Relaxed surfaces of Mg2PN3 (Cmc21)

Miller indices refer to the conventional cell with roughly a = 9.7 Å, b = 5.6 Å, c = 4.7 Å. A slab's termination, or an adsorbate's site, needn't be the most stable one. Unless it was free, the lattice is the bulk crystal's, which may come from another functional.

A (100) slab (8 Mg, 12 N and 4 P atoms), relaxed in RPBE:
24
Lattice="4.816 0 0 0 5.7319 0 0 0 22.4507" pbc="T T F"
N 4.461 1.75 7.347
Mg 2.366 1.945 7.288
Mg 4.774 3.787 7.288
N 2.053 3.982 7.347
P 4.791 0.941 8.731
P 2.383 4.791 8.731
N 1.674 0.623 8.756
N 4.082 5.109 8.756
N 4.448 1.736 10.135
N 2.04 3.996 10.135
Mg 2.299 1.908 10.382
Mg 4.707 3.824 10.382
Mg 4.707 0.958 12.069
Mg 2.299 4.774 12.069
N 2.04 1.13 12.316
N 4.448 4.602 12.316
P 2.383 1.925 13.72
N 4.082 2.243 13.695
N 1.674 3.489 13.695
P 4.791 3.807 13.72
N 2.053 1.116 15.104
N 4.461 4.616 15.104
Mg 4.774 0.921 15.162
Mg 2.366 4.811 15.162

A (100) slab with H added as an adsorbate (1 H, 16 Mg, 24 N and 8 P atoms, net moment 1 μB), relaxed in RPBE with the first 24 atoms held:
49
Lattice="4.816 5.7319 0 -4.816 5.7319 0 0 0 22.4507" pbc="T T F"
Mg -0.042 3.787 6.038
Mg -2.45 7.677 6.038
Mg 2.366 7.677 6.038
Mg -0.042 9.519 6.038
N -0.355 1.75 6.097
N -2.763 3.982 6.097
N 2.053 3.982 6.097
N -0.355 7.482 6.097
P -0.025 0.941 7.481
P -2.433 4.791 7.481
P 2.383 4.791 7.481
N -0.734 5.109 7.506
N 4.082 5.109 7.506
N -3.142 6.355 7.506
N 1.674 6.355 7.506
P -0.025 6.673 7.481
N -0.368 1.736 8.885
N -2.776 3.996 8.885
N 2.04 3.996 8.885
N -0.368 7.468 8.885
Mg -0.109 3.824 9.132
Mg -2.517 7.64 9.132
Mg 2.299 7.64 9.132
Mg -0.109 9.556 9.132
Mg -0.117 0.933 10.814
Mg -2.467 4.771 10.818
Mg 2.259 4.785 10.849
Mg -0.108 6.718 10.838
N -0.32 4.638 11.023
N 2.028 6.86 11.029
N -2.787 6.868 11.14
N -0.408 10.303 11.061
N -0.723 2.284 12.351
P 2.417 7.659 12.404
N 1.672 9.191 12.381
N 1.666 3.561 12.522
P -0.071 3.865 12.458
P -2.458 7.756 12.466
P -0.004 9.547 12.463
N -0.758 7.976 12.556
N -0.562 4.675 13.769
N 2.216 6.806 13.798
N -0.175 10.397 13.84
Mg -2.659 4.81 13.943
N -2.945 6.938 13.887
Mg -0.324 0.992 13.952
Mg 0.149 6.586 13.97
Mg 2.506 4.685 14.238
H -2.668 7.541 14.683

A (100) slab (16 Mg, 24 N and 8 P atoms), relaxed in RPBE with the first 24 atoms held:
48
Lattice="4.816 5.7319 0 -4.816 5.7319 0 0 0 22.4507" pbc="T T F"
Mg -0.042 3.787 6.038
Mg -2.45 7.677 6.038
Mg 2.366 7.677 6.038
Mg -0.042 9.519 6.038
N -0.355 1.75 6.097
N -2.763 3.982 6.097
N 2.053 3.982 6.097
N -0.355 7.482 6.097
P -0.025 0.941 7.481
P -2.433 4.791 7.481
P 2.383 4.791 7.481
N -0.734 5.109 7.506
N 4.082 5.109 7.506
N -3.142 6.355 7.506
N 1.674 6.355 7.506
P -0.025 6.673 7.481
N -0.368 1.736 8.885
N -2.776 3.996 8.885
N 2.04 3.996 8.885
N -0.368 7.468 8.885
Mg -0.109 3.824 9.132
Mg -2.517 7.64 9.132
Mg 2.299 7.64 9.132
Mg -0.109 9.556 9.132
Mg -0.104 0.955 10.819
Mg -2.512 4.775 10.821
Mg 2.295 4.774 10.82
Mg -0.114 6.693 10.819
N -0.364 4.604 11.064
N -2.771 6.864 11.068
N 2.035 6.861 11.065
N -0.371 10.332 11.07
N -0.732 2.245 12.436
N 1.674 3.494 12.448
N 1.674 9.217 12.444
P -0.027 3.81 12.469
P -2.438 7.657 12.476
P 2.388 7.656 12.465
N -0.735 7.972 12.454
P -0.024 9.535 12.471
Mg -0.057 0.928 13.913
N -0.369 4.617 13.851
Mg -2.467 4.815 13.917
Mg 2.386 4.805 13.91
Mg -0.025 6.646 13.907
N 2.07 6.841 13.851
N -2.781 6.852 13.854
N -0.343 10.346 13.857
